Relaxed structures: P63/mmc YSF(0001) on Immm K2PtS2(011)

6 cells of YSF(0001) on 4 of K2PtS2(011), with [11-20] along [3-11]; the film is strained by +1.4% and −1.3% in the plane and +0.0% along its normal. The learned potential PET-MAD placed the film on the substrate, for up to three pairs of terminations. DFT then relaxed up to 6 Å on each side of the interface, with the rest of the substrate held and the rest of the film rigid, and the same atoms of each slab alone.

The interface (36 F, 32 K, 16 Pt, 68 S and 36 Y atoms), relaxed in r2SCAN+rVV10:
188
Lattice="-5.4152 5.8401 0 -9.0253 -5.8401 0 0 0 60.48" pbc="T T F"
K -9.026 -4.552 6.673
K -10.831 1.288 6.673
K -7.221 1.288 6.673
K -3.611 1.288 6.673
S -10.834 -1.982 7.039
S -7.224 -1.982 7.039
S -3.614 -1.982 7.039
S -5.419 3.858 7.039
Pt -12.641 -1.1 8.283
Pt -9.031 -1.1 8.283
Pt -5.42 -1.1 8.283
Pt -1.81 -1.1 8.283
S -10.834 -0.167 9.508
S -7.224 -0.167 9.508
S -3.614 -0.167 9.508
S -5.419 5.673 9.508
K -10.831 -3.364 10.041
K -7.221 -3.364 10.041
K -9.026 2.476 10.041
K -5.416 2.476 10.041
K -12.635 -0.407 12.161
K -9.025 -0.407 12.161
K -5.415 -0.407 12.161
K -1.805 -0.407 12.161
S -9.025 -3.615 12.667
S -10.83 2.225 12.667
S -7.22 2.225 12.667
S -3.61 2.225 12.667
Pt -10.83 -2.688 13.89
Pt -7.22 -2.688 13.89
Pt -9.025 3.152 13.89
Pt -5.415 3.152 13.89
S -12.635 -1.76 15.114
S -9.025 -1.76 15.114
S -5.415 -1.76 15.114
S -7.22 4.08 15.114
K -9.025 -4.969 15.62
K -10.83 0.871 15.62
K -7.22 0.871 15.62
K -3.61 0.871 15.62
K -10.83 -1.983 17.784
K -7.22 -1.983 17.784
K -3.61 -1.983 17.784
K -5.415 3.857 17.784
S -12.635 0.649 18.29
S -9.025 0.649 18.29
S -5.415 0.649 18.29
S -1.805 0.648 18.29
Pt -9.025 -4.264 19.514
Pt -10.83 1.576 19.514
Pt -7.22 1.576 19.514
Pt -3.61 1.576 19.514
S -10.83 -3.336 20.737
S -7.22 -3.336 20.737
S -9.025 2.504 20.737
S -5.415 2.504 20.737
K -12.635 -0.705 21.243
K -9.025 -0.705 21.243
K -5.415 -0.705 21.243
K -1.805 -0.705 21.243
K -7.173 2.259 23.335
K -10.883 2.221 23.389
K -8.996 -3.604 23.507
K -3.654 2.301 23.521
S -7.232 -0.919 23.832
S -3.543 -0.827 23.792
S -10.836 -1.034 23.938
S -5.442 4.87 23.965
Pt -5.421 -0.034 25.047
Pt -9.006 -0.072 25.124
Pt -12.632 -0.192 25.229
Pt -1.8 -0.101 25.233
S -7.171 0.952 26.207
K -9.101 3.297 26.196
S -10.836 0.842 26.342
S -3.693 0.777 26.422
S -8.995 -5.221 26.548
K -10.493 -2.629 26.963
Y -12.494 0.037 28.397
F -4.316 3.698 28.499
F -9.076 3.058 28.647
K -6.914 4.586 28.697
F -6.873 -3.63 28.756
K -8.456 0.381 28.846
F -10.723 -0.939 28.897
F -5.618 -0.2 28.86
F -2.178 1.221 28.935
Y -4.191 1.548 29.03
Y -5.463 -2.239 29.568
S -8.646 -5.559 31.09
S -6.292 2.216 31.12
S -11.541 -2.67 31.218
S -3.71 -0.675 31.178
S -10.29 1.416 31.216
S -7.51 -1.605 31.26
Y -9.85 -1.024 32.547
Y -1.894 0.963 32.55
Y -4.638 3.867 32.629
Y -7.1 -3.93 32.714
Y -8.513 2.903 32.697
Y -5.864 0.026 32.789
S -9.326 -3.244 34.072
S -5.345 -2.298 34.117
S -11.975 -0.352 34.098
S -8.151 0.61 34.087
S -4.109 1.592 34.106
S -6.861 4.546 34.079
F -8.762 -5.532 36.829
F -7.068 -3.913 36.834
Y -9.269 -3.263 36.832
F -11.469 -2.611 36.829
Y -5.358 -2.289 36.832
F -7.558 -1.638 36.829
F -9.775 -0.993 36.834
F -3.647 -0.665 36.829
Y -11.977 -0.343 36.832
F -5.864 -0.02 36.834
Y -8.066 0.631 36.832
F -1.953 0.954 36.834
F -10.266 1.282 36.829
Y -4.155 1.604 36.832
F -6.355 2.255 36.829
F -8.572 2.9 36.834
F -4.661 3.874 36.834
Y -6.862 4.524 36.832
S -9.29 -3.263 39.568
S -5.379 -2.29 39.568
S -11.998 -0.343 39.568
S -8.087 0.63 39.568
S -4.176 1.603 39.568
S -6.883 4.523 39.568
Y -7.067 -3.908 41.01
Y -9.774 -0.988 41.01
Y -5.863 -0.015 41.01
Y -1.952 0.959 41.01
Y -8.571 2.906 41.01
Y -4.66 3.879 41.01
S -8.754 -5.525 42.453
S -11.462 -2.605 42.453
S -7.551 -1.632 42.453
S -3.64 -0.658 42.453
S -10.259 1.288 42.453
S -6.348 2.262 42.453
Y -8.764 -5.534 45.188
F -7.055 -3.91 45.186
F -9.272 -3.264 45.19
Y -11.472 -2.614 45.188
F -5.361 -2.291 45.19
Y -7.561 -1.64 45.188
F -9.763 -0.989 45.186
Y -3.65 -0.667 45.188
F -11.979 -0.344 45.19
F -5.852 -0.016 45.186
F -8.068 0.629 45.19
F -1.941 0.957 45.186
Y -10.269 1.28 45.188
F -4.157 1.602 45.19
Y -6.358 2.253 45.188
F -8.559 2.904 45.186
F -4.648 3.877 45.186
F -6.865 4.522 45.19
S -8.753 -5.527 47.924
S -11.461 -2.607 47.924
S -7.55 -1.633 47.924
S -3.639 -0.66 47.924
S -10.258 1.287 47.924
S -6.347 2.26 47.924
Y -9.784 -0.99 49.239
Y -1.962 0.956 49.239
Y -8.581 2.903 49.239
Y -7.054 -3.909 49.501
Y -5.851 -0.016 49.501
Y -4.647 3.878 49.501
S -9.384 -3.237 50.875
S -5.276 -2.316 50.859
S -11.894 -0.369 50.859
S -8.18 0.656 50.875
S -4.072 1.577 50.859
S -6.977 4.55 50.875
Y -9.852 -1.019 52.871
Y -2.03 0.927 52.871
Y -8.648 2.874 52.871
F -11.029 -2.782 53.509
F -3.207 -0.836 53.509
F -9.825 1.111 53.509
F -9.371 -5.409 53.776
F -8.167 -1.516 53.776
F -6.964 2.378 53.776

The strained slab of P63/mmc YSF(0001) alone (36 F, 36 S and 36 Y atoms), relaxed in r2SCAN+rVV10:
108
Lattice="-5.4152 5.8401 0 -9.0253 -5.8401 0 0 0 40.32" pbc="T T F"
F -7.741 -3.743 7.421
F -6.532 0.143 7.435
F -5.327 4.044 7.434
F -9.377 -1.116 7.746
F -1.555 0.83 7.746
F -8.17 2.776 7.744
Y -9.39 -3.247 8.375
Y -8.186 0.646 8.376
Y -6.983 4.541 8.376
S -8.837 -5.521 10.245
S -7.634 -1.629 10.245
S -6.43 2.265 10.245
S -11.369 -2.642 10.349
S -3.546 -0.696 10.349
S -10.165 1.251 10.349
Y -7.023 -3.933 11.68
Y -5.819 -0.039 11.679
Y -4.616 3.854 11.679
Y -9.769 -0.998 11.865
Y -1.947 0.949 11.865
Y -8.565 2.895 11.865
S -9.201 -3.299 13.23
S -5.423 -2.288 13.19
S -12.042 -0.341 13.19
S -7.997 0.594 13.229
S -4.22 1.606 13.189
S -6.793 4.488 13.23
F -8.758 -5.551 15.947
Y -9.265 -3.282 15.949
F -11.465 -2.63 15.947
Y -5.354 -2.308 15.949
F -7.554 -1.657 15.947
F -3.643 -0.684 15.947
Y -11.972 -0.361 15.949
Y -8.061 0.612 15.949
F -10.262 1.263 15.947
Y -4.15 1.585 15.949
F -6.351 2.236 15.947
Y -6.858 4.505 15.949
F -7.063 -3.932 15.951
F -9.771 -1.012 15.951
F -5.86 -0.039 15.951
F -1.949 0.935 15.951
F -8.568 2.881 15.951
F -4.657 3.855 15.951
S -9.286 -3.282 18.685
S -5.375 -2.309 18.685
S -11.993 -0.362 18.685
S -8.082 0.611 18.685
S -4.171 1.585 18.685
S -6.879 4.505 18.685
Y -7.063 -3.927 20.128
Y -9.77 -1.007 20.128
Y -5.859 -0.034 20.128
Y -1.948 0.94 20.128
Y -8.567 2.887 20.128
Y -4.656 3.86 20.128
S -8.75 -5.544 21.57
S -11.458 -2.624 21.57
S -7.547 -1.65 21.57
S -3.636 -0.677 21.57
S -10.254 1.27 21.57
S -6.343 2.243 21.57
Y -8.76 -5.553 24.305
F -7.051 -3.928 24.303
F -9.268 -3.283 24.307
Y -11.468 -2.632 24.305
F -5.357 -2.31 24.307
Y -7.557 -1.659 24.305
F -9.759 -1.008 24.303
Y -3.646 -0.686 24.305
F -11.975 -0.363 24.307
F -5.848 -0.035 24.303
F -8.064 0.61 24.307
F -1.937 0.938 24.303
Y -10.265 1.261 24.305
F -4.153 1.583 24.307
Y -6.354 2.234 24.305
F -8.555 2.885 24.303
F -4.644 3.858 24.303
F -6.861 4.504 24.307
S -8.749 -5.546 27.041
S -11.457 -2.626 27.041
S -7.546 -1.652 27.041
S -3.635 -0.679 27.041
S -10.253 1.268 27.041
S -6.342 2.241 27.041
Y -9.78 -1.009 28.356
Y -1.958 0.937 28.356
Y -8.577 2.884 28.356
Y -7.05 -3.928 28.618
Y -5.847 -0.035 28.618
Y -4.643 3.859 28.618
S -9.379 -3.256 29.992
S -5.272 -2.335 29.977
S -11.89 -0.388 29.977
S -8.176 0.637 29.992
S -4.068 1.558 29.977
S -6.973 4.531 29.992
Y -9.848 -1.038 31.988
Y -2.026 0.908 31.988
Y -8.644 2.855 31.988
F -11.025 -2.801 32.627
F -3.203 -0.854 32.627
F -9.821 1.092 32.627
F -9.367 -5.428 32.893
F -8.163 -1.535 32.893
F -6.96 2.359 32.893
